Relaxed structures from a DFT study of an O vacancy near the interface of HfO2/SiO2 on Si(001)

They can include metastable forms and reference structures, such as a clean host or a free molecule. Learned potentials proposed many of the starting structures, and made any amorphous part.

A periodic cell (H4Hf33O129Si122, charge +1, net moment 1 μB), relaxed in r2SCAN:
288
Lattice="10.8885 0 0 0 10.8885 0 1.0762 -0.3654 37.9438" pbc="T T T"
O 2.863 2.732 0.102
O 8.328 8.112 0.159
Si 9.474 9.266 0.243
Si 4.046 3.854 0.261
Si 2.017 7.052 0.347
Si 1.603 1.737 0.405
Si 4.112 9.39 0.403
Si 7.21 6.975 0.485
Si 7.524 1.806 0.561
Si 9.195 3.59 0.593
Si 0.26 8.156 1.527
Si 2.842 0.059 1.605
Si 5.689 2.793 1.644
Si 8.505 0.028 1.7
Si 3.048 5.472 1.698
Si 5.648 8.207 1.733
Si 0.119 2.78 1.841
Si 8.324 5.397 1.791
Si 4.287 1.393 2.973
Si 9.802 6.811 2.993
Si 1.545 9.544 2.995
Si 7.052 9.588 3.04
Si 1.581 4.175 3.062
Si 4.358 6.816 3.121
Si 9.802 1.31 3.187
Si 6.941 4.119 3.157
Si 5.654 0.049 4.384
Si 8.371 2.726 4.442
Si 2.951 2.762 4.378
Si 0.239 5.513 4.44
Si 2.934 8.209 4.387
Si 8.427 8.189 4.37
Si 0.279 -0.029 4.496
Si 5.666 5.489 4.538
Si 1.63 1.399 5.797
Si 7.003 1.387 5.792
Si 4.272 4.105 5.814
Si 9.757 4.118 5.781
Si 1.591 6.87 5.791
Si 7.082 6.864 5.812
Si 9.757 9.523 5.805
Si 4.31 9.568 5.769
Si 8.389 0.027 7.131
Si 0.243 2.763 7.147
Si 2.983 0.051 7.173
Si 5.663 2.759 7.157
Si 2.935 5.503 7.153
Si 8.423 5.483 7.178
Si 0.234 8.19 7.179
Si 5.692 8.226 7.152
Si 9.745 1.397 8.494
Si 7.028 4.119 8.517
Si 1.587 4.152 8.521
Si 4.326 6.845 8.509
Si 1.602 9.564 8.517
Si 7.055 9.584 8.533
Si 4.341 1.412 8.554
Si 9.775 6.842 8.564
Si 11.093 0.023 9.85
Si 5.73 0.068 9.912
Si 2.985 2.827 9.872
Si 8.382 2.75 9.876
Si 5.68 5.486 9.887
Si 11.13 5.485 9.929
Si 2.992 8.224 9.88
Si 8.401 8.217 9.91
Si 1.588 1.425 11.112
Si 9.707 4.122 11.243
Si 4.389 9.574 11.244
Si 7.065 1.421 11.33
Si 4.353 4.152 11.313
Si 1.637 6.869 11.253
Si 7.021 6.852 11.258
Si 9.746 9.587 11.293
Si 3.007 0.145 12.441
Si 11.091 2.701 12.488
Si 8.355 5.498 12.632
Si 11.164 8.235 12.603
Si 8.382 0.026 12.729
Si 5.72 2.797 12.719
Si 3.014 5.566 12.659
Si 5.723 8.214 12.681
Si 1.568 4.092 13.757
Si 1.707 9.678 13.792
Si 9.79 6.859 13.934
Si 4.319 1.375 13.979
Si 9.813 1.387 14.009
Si 7.02 4.194 14.143
Si 4.309 6.954 14.133
Si 7.055 9.545 14.173
Si 2.681 2.601 15.132
Si 10.97 5.231 15.112
Si 0.621 0.27 15.223
Si 3.337 8.831 15.238
Si 8.743 3.034 15.277
Si 5.149 10.457 15.271
Si 8.338 7.929 15.444
Si 5.905 5.877 15.495
O 1.626 1.478 15.695
O 9.876 4.146 15.75
O 7.167 6.86 15.81
H 0.873 5.862 16.194
O 3.122 3.452 16.461
O 8.17 2.305 16.641
O 11.282 10.328 16.629
H 5.419 -0.01 16.677
O 2.565 8.694 16.715
O 9.077 8.183 16.905
O 5.276 5.717 17.014
Si 1.391 9.437 17.561
Si 2.698 3.505 18.02
Si 7.916 2.893 18.122
O 6.586 3.803 18.067
O 10.149 6.009 18.069
O 1.171 4.077 18.217
Si 9.903 7.606 18.173
O 11.333 8.348 18.3
Si 5.406 4.869 18.379
O 2.835 2.016 18.631
O 9.324 3.569 18.575
O 3.891 4.366 18.72
Si 10.594 4.594 18.735
O 2.126 10.343 18.692
O 7.487 1.745 19.176
Si 2.214 0.838 19.521
O 6.734 10.112 19.515
O 9.051 7.893 19.553
O 5.944 5.587 19.766
O 0.702 1.337 19.877
Si 7.667 0.446 20.069
O 9.264 0.206 20.22
O 10.688 4.8 20.334
O 3.073 0.599 20.877
Si 10.468 1 20.95
Si 8.89 7.884 21.139
Hf 5.804 9.458 21.127
O 7.634 4.021 21.24
Si 6.212 4.768 21.166
O 4.95 3.741 21.353
O 3.176 5.781 21.483
O 4.296 8.205 21.524
O 7.08 0.451 21.62
O 7.333 8.299 21.688
O 10.017 2.32 21.838
Hf 9.546 4.386 21.817
O 8.894 6.399 21.834
O 1.613 7.891 21.87
O 9.863 8.756 22.028
Si 3.624 4.329 22.062
Si 3.068 7.282 22.102
O 11.057 0.156 22.207
O 2.531 3.15 22.159
O 6.025 5.704 22.499
O 4.995 10.518 22.661
Hf 3.148 0.985 22.83
Hf 11.511 9.152 23.064
O 11.047 4.75 23.205
Hf 7.48 6.836 23.43
O 2.521 9.944 23.366
Hf 6.494 0.87 23.584
O 4.846 2 23.628
O 3.641 4.649 23.7
O 1.522 1.72 23.779
O 3.347 7.294 23.801
Hf 10.411 1.445 23.86
O 8.346 1.956 23.901
O 8.563 4.954 23.961
Hf 1.734 3.768 24.137
O 5.815 7.747 24.17
Hf 4.372 9.229 24.196
O 11.461 7.718 24.56
Hf 5.015 5.879 24.698
O 10.561 10.544 24.685
Hf 10.328 5.984 24.775
O 8.764 7.491 24.85
O 6.269 10.168 24.807
O 3.74 0.371 25.127
Hf 7.625 3.508 25.096
O 10.867 3.003 25.229
O 5.698 3.975 25.21
O 1.312 5.428 25.46
O 6.597 1.622 25.61
Hf 4.563 2.258 25.828
O 2.687 2.994 25.826
Hf 2.142 7.27 25.903
O 3.653 8.756 26.027
O 3.808 6.015 26.331
O 6.731 6.143 26.347
O 9.709 5.906 26.638
O 8.568 9.723 26.561
O 1.417 0.747 26.821
Hf 8.26 7.555 26.835
O 1.23 9.072 26.821
Hf 10.483 10.394 26.759
Hf 6.774 10.613 26.757
Hf 2.981 10.454 26.91
O 9.887 1.42 27.045
O 7.949 3.675 26.986
Hf 0.89 2.675 27.118
O 4.747 0.732 27.368
O 6.432 8.754 27.527
O 5.063 3.389 27.872
Hf 6.547 4.951 27.953
O 1.941 6.864 27.966
O 9.952 7.872 28.027
O 7.314 1.023 28.222
O 2.282 3.708 28.242
O 10.389 3.871 28.203
Hf 8.877 2.437 28.433
Hf 3.309 5.45 28.35
O 8.013 6.156 28.637
Hf 9.954 5.803 28.788
O 5.164 6.291 28.827
O 10.599 10.289 28.843
Hf 11.705 8.485 28.945
O 2.745 9.693 28.858
Hf 5.623 1.781 29.151
O 0.885 1.834 29.314
O 7.243 3.401 29.421
Hf 5.705 8.295 29.374
O 5.404 10.459 29.679
O 3.718 1.506 29.82
O 11.131 6.875 30.073
Hf 2.324 2.938 30.166
O 9.266 1.854 30.313
O 2.941 5.042 30.265
O 7.318 8.193 30.343
Hf 3.583 10.358 30.514
Hf 10.882 0.443 30.579
O 9.512 4.646 30.716
O 4.351 8.451 30.852
O 0.883 9.33 30.855
O 5.813 2.474 31.203
Hf 7.887 3.205 31.422
O 1.926 0.837 31.567
O 1.036 3.692 31.603
Si 10.551 4.485 31.941
Si 7.688 8.372 31.911
O 3.471 3.349 32.034
O 7.048 4.904 32.064
O 9.155 7.8 32.117
Hf 11.149 7.841 32.135
O 2.382 7.182 32.209
O 9.864 0.062 32.267
O 7.456 9.914 32.305
Hf 2.509 5.164 32.419
Si 4.801 2.567 32.486
O 7.767 1.658 32.623
O 11.212 5.795 32.601
O 6.479 7.561 32.73
O 3.165 9.811 32.663
O 4.229 1.076 32.828
Si 8.393 0.208 32.928
O 4.699 5.921 32.91
Hf 4.031 7.93 32.943
Si 2.712 0.452 32.975
O 9.738 3.565 33.037
Si 6.35 5.912 33.086
O 5.416 3.28 33.814
O 11.162 8.698 33.903
O 1.895 0.765 34.29
O 2.423 5.188 34.37
O 8.251 0.036 34.547
O 7.154 5.818 34.498
Si 9.962 3.42 34.713
O 3.378 7.602 34.776
O 11.491 2.871 35.041
O 8.766 2.487 35.219
O 9.607 4.898 35.246
O 9.228 7.451 35.206
O 3.47 2.517 35.288
Si 10.726 8.118 35.347
Si 1.938 1.941 35.43
Si 5.099 2.774 35.358
Si 2.414 6.431 35.416
O 6.182 1.544 35.492
Si 8.458 6.045 35.465
Si 7.796 1.221 35.556
O 11.789 6.944 35.678
O 5.435 3.791 36.585
O 10.806 9.203 36.576
O 1.858 1.261 36.894
O 2.859 5.892 36.877
O 7.857 5.987 36.968
O 8.149 0.789 37.057
H 5.839 9.602 37.138
H 10.744 3.646 37.2
O 4.113 7.888 37.847

A periodic cell (H4Hf33O129Si122, charge +2), relaxed in HSE06:
288
Lattice="10.8885 0 0 0 10.8885 0 1.0762 -0.3654 37.9438" pbc="T T T"
O 2.856 2.718 0.101
O 8.328 8.099 0.171
Si 4.033 3.841 0.273
Si 9.464 9.259 0.267
Si 1.6 1.724 0.414
Si 2.012 7.06 0.373
Si 4.108 9.388 0.424
Si 7.208 6.971 0.504
Si 7.513 1.803 0.587
Si 9.181 3.579 0.619
Si 2.837 0.056 1.623
Si 0.254 8.157 1.55
Si 8.493 0.019 1.716
Si 5.677 2.79 1.661
Si 3.041 5.465 1.706
Si 5.644 8.201 1.748
Si 0.116 2.771 1.848
Si 8.319 5.393 1.808
Si 4.28 1.389 2.987
Si 9.799 6.806 3.006
Si 1.54 9.544 3.011
Si 1.575 4.168 3.07
Si 4.355 6.806 3.13
Si 7.046 9.581 3.055
Si 9.799 1.302 3.194
Si 6.934 4.116 3.168
Si 5.651 0.047 4.391
Si 8.369 2.723 4.444
Si 2.947 2.76 4.386
Si 0.237 5.508 4.445
Si 2.934 8.204 4.392
Si 8.425 8.186 4.379
Si 0.275 -0.031 4.507
Si 5.663 5.486 4.55
Si 1.629 1.398 5.803
Si 7.002 1.385 5.794
Si 4.27 4.101 5.821
Si 9.756 4.114 5.782
Si 1.59 6.867 5.793
Si 7.082 6.861 5.818
Si 9.755 9.52 5.811
Si 4.309 9.565 5.772
Si 8.389 0.027 7.13
Si 0.244 2.764 7.147
Si 2.985 0.05 7.173
Si 5.665 2.756 7.158
Si 2.935 5.503 7.153
Si 8.426 5.481 7.178
Si 0.236 8.188 7.179
Si 5.694 8.226 7.152
Si 9.747 1.397 8.488
Si 7.032 4.117 8.513
Si 1.588 4.153 8.52
Si 4.328 6.845 8.504
Si 1.606 9.563 8.512
Si 7.057 9.585 8.53
Si 4.345 1.41 8.554
Si 9.779 6.841 8.562
Si 11.099 0.025 9.839
Si 5.735 0.069 9.91
Si 2.989 2.829 9.866
Si 8.389 2.751 9.868
Si 5.683 5.486 9.875
Si 11.136 5.487 9.927
Si 2.998 8.226 9.872
Si 8.406 8.22 9.902
Si 1.592 1.426 11.101
Si 9.714 4.121 11.235
Si 1.647 6.873 11.245
Si 7.024 6.853 11.24
Si 4.394 9.572 11.237
Si 7.073 1.426 11.323
Si 4.36 4.156 11.303
Si 9.754 9.592 11.28
Si 3.015 0.148 12.425
Si 11.101 2.703 12.479
Si 8.357 5.5 12.609
Si 3.027 5.572 12.649
Si 11.173 8.242 12.585
Si 8.396 0.033 12.714
Si 5.729 2.805 12.706
Si 5.732 8.21 12.668
Si 1.585 4.095 13.742
Si 1.716 9.684 13.779
Si 9.795 6.858 13.898
Si 4.329 1.378 13.956
Si 9.823 1.393 14.002
Si 7.027 4.208 14.13
Si 4.325 6.955 14.129
Si 7.067 9.547 14.142
Si 2.702 2.606 15.115
Si 10.975 5.237 15.077
Si 0.642 0.285 15.209
Si 3.358 8.841 15.209
Si 5.166 10.46 15.236
Si 8.752 3.052 15.256
Si 8.348 7.933 15.403
Si 5.925 5.889 15.503
O 1.641 1.494 15.681
O 9.885 4.158 15.733
O 7.181 6.877 15.807
H 0.87 5.872 16.163
O 3.159 3.441 16.457
H 5.438 -0.016 16.645
O 8.173 2.352 16.639
O 11.32 10.353 16.628
O 2.605 8.718 16.702
O 9.114 8.19 16.859
O 5.328 5.731 17.046
Si 1.429 9.453 17.537
Si 2.738 3.509 18.006
Si 7.953 2.921 18.121
O 10.186 6.023 18.054
Si 9.944 7.62 18.113
O 6.638 3.844 18.151
O 1.215 4.093 18.207
O 11.367 8.36 18.273
Si 5.436 4.892 18.41
O 2.851 2.028 18.644
O 9.367 3.582 18.587
O 3.929 4.36 18.728
Si 10.639 4.609 18.701
O 2.157 10.341 18.695
O 7.536 1.756 19.17
Si 2.231 0.84 19.509
O 9.082 7.91 19.5
O 6.746 10.121 19.497
O 5.933 5.603 19.838
O 0.713 1.319 19.87
Si 7.682 0.453 20.047
O 9.268 0.194 20.242
O 10.735 4.822 20.307
O 3.074 0.615 20.883
Si 10.482 0.996 20.939
Si 8.949 7.906 21.072
Hf 5.822 9.491 21.107
Si 6.235 4.772 21.216
O 7.656 4.038 21.257
O 4.977 3.759 21.435
O 3.223 5.797 21.528
O 7.064 0.433 21.597
O 4.346 8.218 21.625
O 7.384 8.321 21.667
O 10.033 2.32 21.822
Hf 9.584 4.382 21.753
O 8.922 6.432 21.804
O 1.647 7.893 21.897
O 9.901 8.754 21.997
Si 3.643 4.346 22.117
Si 3.095 7.291 22.143
O 11.064 0.161 22.207
O 2.541 3.184 22.203
O 6.104 5.671 22.612
O 5.002 10.524 22.656
Hf 3.149 0.99 22.829
Hf 11.526 9.167 23.062
O 10.98 4.724 23.222
Hf 7.523 6.922 23.327
O 2.539 9.941 23.371
Hf 6.489 0.862 23.577
O 4.844 1.988 23.634
Hf 10.422 1.445 23.848
O 1.523 1.725 23.772
O 3.642 4.67 23.753
O 3.354 7.293 23.846
O 8.349 1.946 23.887
O 8.459 5.024 23.986
Hf 1.718 3.77 24.164
O 5.851 7.667 24.207
Hf 4.379 9.226 24.187
O 11.431 7.733 24.555
O 10.563 10.551 24.679
Hf 4.962 5.877 24.82
Hf 10.293 5.996 24.762
O 8.731 7.514 24.806
O 6.267 10.148 24.791
O 3.746 0.354 25.131
Hf 7.649 3.478 25.09
O 10.868 2.99 25.235
O 5.721 3.974 25.173
O 1.277 5.45 25.44
O 6.595 1.609 25.591
Hf 4.562 2.242 25.824
O 2.685 2.991 25.827
Hf 2.092 7.297 25.907
O 3.637 8.746 26.016
O 6.677 6.09 26.245
O 3.743 5.997 26.336
O 8.56 9.722 26.546
O 9.668 5.921 26.612
O 1.415 0.743 26.821
Hf 8.24 7.564 26.818
O 1.212 9.076 26.819
Hf 10.472 10.411 26.762
Hf 6.762 10.606 26.758
Hf 2.97 10.442 26.921
O 7.942 3.669 26.977
O 9.885 1.431 27.054
Hf 0.882 2.667 27.148
O 4.752 0.709 27.353
O 6.441 8.734 27.518
O 5.078 3.344 27.834
Hf 6.526 4.915 27.932
O 1.915 6.881 27.965
O 9.917 7.867 28.012
O 7.308 1.021 28.209
O 10.37 3.887 28.194
O 2.282 3.708 28.254
Hf 8.867 2.44 28.447
Hf 3.258 5.469 28.404
O 7.961 6.178 28.572
Hf 9.91 5.81 28.79
O 5.143 6.27 28.783
O 10.58 10.289 28.833
O 2.718 9.694 28.864
Hf 11.668 8.489 28.953
Hf 5.614 1.759 29.153
O 0.866 1.839 29.309
O 7.229 3.415 29.41
Hf 5.708 8.285 29.381
O 5.399 10.441 29.654
O 3.709 1.495 29.804
O 11.093 6.87 30.051
Hf 2.309 2.925 30.184
O 9.246 1.852 30.31
O 2.914 5.036 30.283
O 7.306 8.181 30.361
Hf 3.584 10.351 30.517
Hf 10.86 0.434 30.59
O 9.497 4.643 30.715
O 4.346 8.443 30.837
O 11.717 9.319 30.855
O 5.798 2.471 31.193
Hf 7.868 3.205 31.442
O 1.909 0.825 31.552
O 1.02 3.683 31.604
Si 10.537 4.476 31.942
Si 7.679 8.361 31.931
O 3.46 3.343 32.027
O 7.027 4.896 32.08
O 9.144 7.787 32.121
O 2.374 7.171 32.216
Hf 11.133 7.834 32.165
O 9.842 0.066 32.262
O 7.45 9.902 32.316
Si 4.787 2.555 32.483
Hf 2.494 5.156 32.456
O 7.749 1.646 32.608
O 11.207 5.785 32.588
O 3.148 9.803 32.638
O 6.468 7.553 32.739
O 4.211 1.057 32.781
Si 8.376 0.204 32.94
O 4.692 5.922 32.928
Si 2.696 0.441 32.967
O 9.724 3.565 33.036
Hf 4.02 7.92 32.963
Si 6.342 5.906 33.109
O 5.396 3.252 33.812
O 11.134 8.693 33.916
O 1.886 0.758 34.278
O 2.413 5.202 34.389
O 7.15 5.818 34.51
O 8.238 0.036 34.551
Si 9.956 3.41 34.724
O 3.37 7.606 34.779
O 11.484 2.854 35.036
O 8.758 2.473 35.203
O 9.594 4.886 35.246
O 9.223 7.438 35.214
O 3.46 2.494 35.274
Si 1.93 1.923 35.438
Si 5.086 2.753 35.369
Si 2.407 6.443 35.441
Si 10.709 8.118 35.372
O 6.176 1.532 35.487
Si 8.453 6.037 35.487
Si 7.788 1.217 35.572
O 11.783 6.953 35.676
O 5.419 3.77 36.588
O 10.794 9.197 36.594
O 1.859 1.243 36.894
O 2.849 5.911 36.895
O 7.856 5.98 36.983
O 8.143 0.804 37.069
H 10.707 3.62 37.211
H 5.83 9.597 37.156
O 4.105 7.891 37.867

A periodic cell (H4Hf33O129Si122, charge +1, net moment 1 μB), relaxed in HSE06:
288
Lattice="10.8885 0 0 0 10.8885 0 1.0762 -0.3654 37.9438" pbc="T T T"
O 2.864 2.707 0.13
O 8.334 8.092 0.191
Si 4.039 3.833 0.279
Si 9.472 9.249 0.26
Si 1.606 1.712 0.417
Si 2.018 7.046 0.369
Si 4.117 9.377 0.421
Si 7.215 6.957 0.498
Si 7.52 1.787 0.567
Si 9.19 3.564 0.612
Si 0.261 8.143 1.542
Si 2.845 0.042 1.619
Si 8.5 0.008 1.707
Si 5.687 2.774 1.652
Si 3.044 5.454 1.708
Si 5.65 8.187 1.742
Si 0.119 2.756 1.848
Si 8.326 5.377 1.801
Si 4.29 1.374 2.978
Si 9.806 6.79 2.996
Si 1.547 9.527 3.003
Si 7.053 9.567 3.045
Si 1.58 4.154 3.065
Si 4.361 6.794 3.125
Si 9.802 1.287 3.188
Si 6.942 4.098 3.159
Si 5.656 0.029 4.382
Si 2.953 2.743 4.375
Si 8.373 2.706 4.436
Si 0.241 5.492 4.438
Si 2.938 8.189 4.384
Si 8.43 8.168 4.367
Si 5.669 5.468 4.537
Si 0.28 10.84 4.496
Si 1.634 1.38 5.789
Si 7.007 1.366 5.784
Si 4.276 4.085 5.806
Si 9.76 4.096 5.772
Si 1.595 6.849 5.783
Si 7.087 6.842 5.804
Si 4.314 9.547 5.761
Si 9.76 9.501 5.798
Si 8.393 0.006 7.116
Si 0.247 2.742 7.133
Si 5.668 2.739 7.142
Si 2.94 5.482 7.138
Si 5.697 8.205 7.137
Si 2.987 0.031 7.159
Si 8.428 5.461 7.163
Si 0.239 8.169 7.165
Si 4.347 1.393 8.534
Si 9.752 1.375 8.474
Si 1.593 4.13 8.501
Si 7.035 4.096 8.498
Si 4.331 6.824 8.489
Si 9.78 6.82 8.544
Si 1.607 9.543 8.497
Si 7.061 9.562 8.513
Si 11.099 0.001 9.825
Si 2.99 2.805 9.849
Si 5.737 0.049 9.882
Si 8.392 2.728 9.851
Si 5.687 5.465 9.858
Si 11.138 5.464 9.901
Si 2.998 8.203 9.853
Si 8.409 8.196 9.886
Si 1.594 1.401 11.085
Si 9.722 4.099 11.21
Si 1.64 6.85 11.221
Si 7.027 6.83 11.224
Si 4.395 9.558 11.206
Si 7.075 1.394 11.298
Si 4.361 4.132 11.28
Si 9.755 9.565 11.267
Si 3.012 0.117 12.408
Si 11.102 2.678 12.458
Si 8.37 5.475 12.585
Si 3.021 5.551 12.617
Si 5.731 8.204 12.634
Si 11.171 8.212 12.574
Si 8.392 0.002 12.698
Si 5.729 2.771 12.672
Si 1.586 4.071 13.717
Si 1.717 9.65 13.766
Si 4.332 1.348 13.929
Si 9.793 6.835 13.896
Si 9.824 1.361 13.975
Si 7.044 4.161 14.08
Si 4.314 6.954 14.07
Si 7.067 9.515 14.133
Si 2.702 2.572 15.083
Si 10.978 5.206 15.06
Si 0.634 0.249 15.189
Si 8.757 3.005 15.243
Si 3.354 8.824 15.214
Si 5.167 10.438 15.221
Si 5.92 5.85 15.376
Si 8.337 7.896 15.414
O 1.637 1.461 15.633
O 9.885 4.123 15.694
O 7.163 6.828 15.768
H 0.879 5.838 16.141
O 3.158 3.39 16.424
H 5.443 -0.027 16.625
O 8.205 2.284 16.621
O 11.311 10.335 16.611
O 2.603 8.731 16.707
O 5.229 5.62 16.849
O 9.072 8.154 16.878
Si 1.412 9.449 17.551
Si 2.725 3.465 17.974
O 6.628 3.803 18.002
O 10.185 5.999 18.011
Si 7.954 2.893 18.093
O 1.207 4.06 18.141
Si 9.924 7.59 18.135
Si 5.413 4.843 18.236
O 11.347 8.341 18.25
O 9.367 3.567 18.534
O 2.84 1.99 18.615
O 3.936 4.315 18.669
Si 10.641 4.589 18.673
O 2.106 10.34 18.722
O 7.489 1.784 19.182
Si 2.22 0.842 19.543
O 5.969 5.689 19.537
O 9.093 7.853 19.535
O 6.748 10.144 19.543
O 0.719 1.368 19.904
Si 7.676 0.49 20.083
O 9.272 0.285 20.225
O 10.791 4.821 20.26
O 3.073 0.645 20.904
Si 10.476 1.058 20.971
Si 6.408 5.029 20.96
O 7.799 4.249 21.08
Si 8.976 7.931 21.122
Hf 5.877 9.496 21.182
O 5.192 4.079 21.484
O 7.094 0.447 21.64
O 3.272 5.866 21.588
O 4.326 8.294 21.694
O 7.396 8.267 21.666
O 10.029 2.391 21.844
Hf 9.711 4.456 21.793
O 9.079 6.492 21.905
O 1.628 7.943 21.899
O 9.92 8.886 21.934
O 11.031 0.236 22.245
O 2.777 3.212 22.218
Si 3.796 4.451 22.188
Si 3.07 7.353 22.195
O 5.009 10.593 22.675
Hf 3.204 1.074 22.857
O 11.224 4.815 23.149
Hf 11.515 9.234 23.07
Hf 7.488 6.692 23.315
O 2.53 10.006 23.364
Hf 6.494 0.89 23.646
O 1.53 1.807 23.704
O 4.917 2.099 23.696
O 6.406 5.072 23.741
O 3.729 4.743 23.82
Hf 10.408 1.546 23.886
O 8.293 2.027 23.893
O 8.796 4.873 23.92
O 3.292 7.353 23.893
O 5.813 7.635 24.015
Hf 1.811 3.817 24.175
Hf 4.352 9.258 24.162
O 11.414 7.785 24.549
Hf 10.354 5.998 24.738
O 8.672 7.418 24.746
O 10.566 10.634 24.687
O 6.245 10.134 24.82
Hf 7.442 3.643 24.936
Hf 4.977 5.964 24.953
O 3.74 0.385 25.133
O 10.946 3.055 25.23
O 1.315 5.481 25.462
O 6.56 1.641 25.623
O 5.556 4.072 25.814
O 2.689 3.001 25.875
Hf 2.068 7.334 25.933
Hf 4.559 2.25 26.003
O 3.643 8.759 26.012
O 6.649 6.244 26.287
O 3.672 6.061 26.458
O 8.564 9.714 26.51
O 9.732 5.999 26.609
O 1.421 0.771 26.843
O 7.944 3.722 26.842
Hf 8.236 7.547 26.787
O 1.178 9.102 26.817
Hf 10.458 10.448 26.751
Hf 6.759 10.592 26.769
Hf 2.959 10.442 26.915
O 9.896 1.47 27.014
Hf 0.893 2.705 27.144
O 4.746 0.629 27.405
O 6.445 8.752 27.564
Hf 6.438 4.814 27.807
O 5.004 3.197 28.034
O 1.829 6.923 28.009
O 9.853 7.892 28.081
O 7.313 1.004 28.214
O 10.348 3.908 28.184
O 2.264 3.763 28.287
Hf 8.825 2.484 28.36
Hf 3.197 5.543 28.453
O 7.922 6.105 28.506
Hf 9.864 5.831 28.78
O 5.124 6.233 28.794
O 10.56 10.329 28.833
O 2.696 9.672 28.851
Hf 11.61 8.506 28.964
Hf 5.623 1.668 29.242
O 0.899 1.86 29.325
O 7.229 3.421 29.376
Hf 5.716 8.21 29.387
O 5.39 10.391 29.717
O 3.7 1.438 29.868
O 11.04 6.896 30.095
O 9.245 1.88 30.242
Hf 2.344 2.931 30.19
O 2.897 5.06 30.343
O 7.311 8.121 30.386
Hf 3.548 10.296 30.511
Hf 10.851 0.478 30.565
O 9.495 4.641 30.738
O 4.328 8.381 30.836
O 11.72 9.338 30.861
O 5.802 2.476 31.221
Hf 7.877 3.227 31.385
O 1.909 0.816 31.584
O 1.028 3.67 31.611
Si 10.548 4.467 31.947
Si 7.677 8.365 31.943
O 3.467 3.345 32.053
O 7.04 4.904 32.084
Hf 11.131 7.833 32.145
O 9.843 0.091 32.248
O 2.365 7.174 32.249
O 9.141 7.806 32.175
O 7.448 9.918 32.29
Si 4.793 2.563 32.51
Hf 2.483 5.153 32.458
O 7.769 1.674 32.583
O 11.212 5.777 32.599
O 3.182 9.804 32.653
O 6.47 7.566 32.773
Si 8.375 0.224 32.908
O 4.221 1.078 32.856
O 4.705 5.919 32.943
Si 2.713 0.441 32.976
Hf 4.029 7.912 32.96
O 9.752 3.556 33.055
Si 6.353 5.909 33.112
O 5.404 3.271 33.837
O 11.152 8.686 33.92
O 1.905 0.741 34.301
O 2.419 5.191 34.407
O 8.227 0.049 34.525
O 7.168 5.81 34.515
Si 9.971 3.403 34.724
O 3.389 7.6 34.797
O 11.494 2.841 35.061
O 8.772 2.474 35.224
O 9.241 7.43 35.235
O 3.467 2.496 35.311
O 9.613 4.876 35.266
Si 1.94 1.911 35.444
Si 5.091 2.759 35.377
Si 2.422 6.437 35.44
Si 10.729 8.112 35.365
O 6.184 1.541 35.508
Si 8.47 6.027 35.484
Si 7.795 1.217 35.559
O 11.804 6.957 35.705
O 5.423 3.77 36.608
O 10.797 9.193 36.597
O 1.867 1.23 36.907
O 2.862 5.896 36.9
O 7.866 5.971 36.983
O 8.153 0.781 37.057
H 10.732 3.616 37.216
H 5.839 9.586 37.154
O 4.112 7.88 37.877
